Relaxed structures: P-31m InSiTe3(0001) on P42/nmc ZrO2(101)

1 cell of InSiTe3(0001) on 2 of ZrO2(101), with [2-1-10] along [010]; the film is strained by +3.1% and +1.6% in the plane and −1.7% along its normal. The learned potential PET-MAD placed the film on the substrate, for up to three pairs of terminations. DFT then relaxed up to 6 Å on each side of the interface, with the rest of the substrate held and the rest of the film rigid, and the same atoms of each slab alone.

The interface (8 In, 56 O, 8 Si, 24 Te and 28 Zr atoms), relaxed in r2SCAN+rVV10:
124
Lattice="-7.1917 0 0 -3.5958 -6.3232 0 0 0 60.48" pbc="T T F"
O -5.413 -0.567 6.726
O -1.818 -0.567 6.726
O -7.19 -4.065 6.941
O -3.594 -4.065 6.941
Zr -8.994 -5.008 7.555
Zr -5.399 -5.008 7.555
Zr -7.173 -1.747 7.671
Zr -3.577 -1.747 7.671
O -5.387 -2.622 8.244
O -1.791 -2.622 8.244
O -7.2 -6.211 8.503
O -3.604 -6.211 8.503
O -8.995 -4.787 9.639
O -5.399 -4.787 9.639
O -7.187 -2.025 9.907
O -3.591 -2.025 9.907
Zr -5.392 -2.908 10.5
Zr -1.796 -2.908 10.5
Zr -7.19 -6.034 10.554
Zr -3.594 -6.034 10.554
O -5.393 -0.58 11.126
O -1.797 -0.58 11.126
O -7.193 -4.152 11.406
O -3.597 -4.152 11.406
O -5.394 -2.713 12.589
O -1.798 -2.713 12.589
O -7.192 -6.301 12.884
O -3.596 -6.301 12.884
Zr -7.192 -3.995 13.476
Zr -3.596 -3.995 13.476
Zr -5.394 -0.834 13.476
Zr -1.798 -0.834 13.476
O -8.99 -4.852 14.068
O -5.394 -4.852 14.068
O -7.192 -2.117 14.363
O -3.596 -2.117 14.363
O -5.394 -0.668 15.547
O -1.798 -0.668 15.547
O -7.192 -4.256 15.842
O -3.596 -4.256 15.842
Zr -8.99 -5.112 16.434
Zr -5.394 -5.112 16.434
Zr -7.192 -1.951 16.434
Zr -3.596 -1.951 16.434
O -5.394 -2.807 17.026
O -1.798 -2.807 17.026
O -7.192 -0.072 17.321
O -3.596 -0.072 17.321
O -8.99 -4.946 18.505
O -5.394 -4.946 18.505
O -7.192 -2.211 18.8
O -3.596 -2.211 18.8
Zr -7.192 -6.229 19.392
Zr -3.596 -6.229 19.392
Zr -5.394 -3.067 19.392
Zr -1.798 -3.067 19.392
O -5.394 -0.762 19.984
O -1.798 -0.762 19.984
O -7.192 -4.35 20.279
O -3.596 -4.35 20.279
O -5.394 -2.914 21.462
O -1.756 -2.907 21.467
O -7.19 -0.173 21.747
O -3.616 -0.132 21.745
Zr -5.396 -1.03 22.349
Zr -1.82 -1.014 22.291
Zr -7.206 -4.177 22.374
Zr -3.653 -4.155 22.354
O -5.41 -5.071 22.936
O -9.041 -5.01 22.987
O -3.593 -2.267 23.183
O -7.096 -2.297 23.265
O -1.77 -0.901 24.331
O -5.265 -0.799 24.412
O -3.681 -4.363 24.638
O -7.204 -4.518 24.664
Zr -9.133 -5.205 25.183
Zr -5.458 -5.421 25.264
Zr -7.164 -2.078 25.31
Zr -3.601 -2.062 25.277
O -1.79 -3.072 25.86
O -5.413 -2.916 25.951
O -7.166 -0.158 26.082
O -3.278 -0.303 26.267
Te -5.143 -4.324 28.935
Te -5.187 -0.06 28.914
Te -1.533 -2.206 28.995
Si -2.767 -0.091 29.638
In -2.761 -4.354 30.808
In -6.392 -2.159 30.823
Si -2.791 -0.089 31.949
Te -4.006 -2.213 32.634
Te -7.583 -4.302 32.672
Te -0.381 -0.083 32.703
Te -5.188 -4.292 36.014
Te -1.604 -2.205 36.025
Te -5.218 -0.088 36.023
Si -2.796 -0.083 36.729
In -2.809 -4.317 37.889
In -6.399 -2.198 37.88
Si -2.804 -0.081 39.043
Te -7.612 -4.291 39.75
Te -4.009 -2.195 39.744
Te -0.381 -0.093 39.755
Te -5.188 -4.292 43.099
Te -1.604 -2.205 43.11
Te -5.218 -0.088 43.108
Si -2.796 -0.083 43.814
In -2.809 -4.317 44.974
In -6.399 -2.198 44.965
Si -2.804 -0.081 46.128
Te -7.612 -4.291 46.834
Te -4.009 -2.195 46.829
Te -0.381 -0.093 46.84
Te -5.188 -4.292 50.184
Te -1.604 -2.205 50.195
Te -5.218 -0.088 50.192
Si -2.794 -0.082 50.894
In -6.397 -2.192 52.038
In -2.806 -4.316 52.051
Si -2.808 -0.087 53.194
Te -7.605 -4.293 53.889
Te -4.014 -2.203 53.895
Te -0.386 -0.091 53.905

The strained slab of P-31m InSiTe3(0001) alone (8 In, 8 Si and 24 Te atoms), relaxed in r2SCAN+rVV10:
40
Lattice="-7.1917 0 0 -3.5958 -6.3232 0 0 0 38.4" pbc="T T F"
Te -5.211 -4.286 6.788
Te -1.619 -2.188 6.788
Te -5.246 -0.074 6.776
Si -2.824 -0.074 7.488
In -2.821 -4.29 8.636
In -6.415 -2.17 8.634
Si -2.826 -0.069 9.789
Te -7.623 -4.277 10.489
Te -4.029 -2.185 10.492
Te -0.403 -0.07 10.497
Te -5.199 -4.281 13.734
Te -1.616 -2.193 13.744
Te -5.229 -0.076 13.742
Si -2.807 -0.071 14.449
In -2.82 -4.306 15.608
In -6.411 -2.186 15.599
Si -2.815 -0.07 16.762
Te -7.623 -4.28 17.469
Te -4.02 -2.183 17.463
Te -0.392 -0.082 17.474
Te -5.199 -4.281 20.818
Te -1.616 -2.193 20.829
Te -5.229 -0.076 20.827
Si -2.807 -0.071 21.533
In -2.82 -4.306 22.693
In -6.411 -2.186 22.684
Si -2.815 -0.07 23.847
Te -4.02 -2.183 24.548
Te -7.623 -4.28 24.554
Te -0.392 -0.082 24.559
Te -5.199 -4.281 27.903
Te -1.616 -2.193 27.914
Te -5.229 -0.076 27.912
Si -2.805 -0.071 28.613
In -2.817 -4.305 29.77
In -6.408 -2.18 29.758
Si -2.819 -0.076 30.914
Te -7.617 -4.281 31.608
Te -4.025 -2.192 31.614
Te -0.397 -0.08 31.624
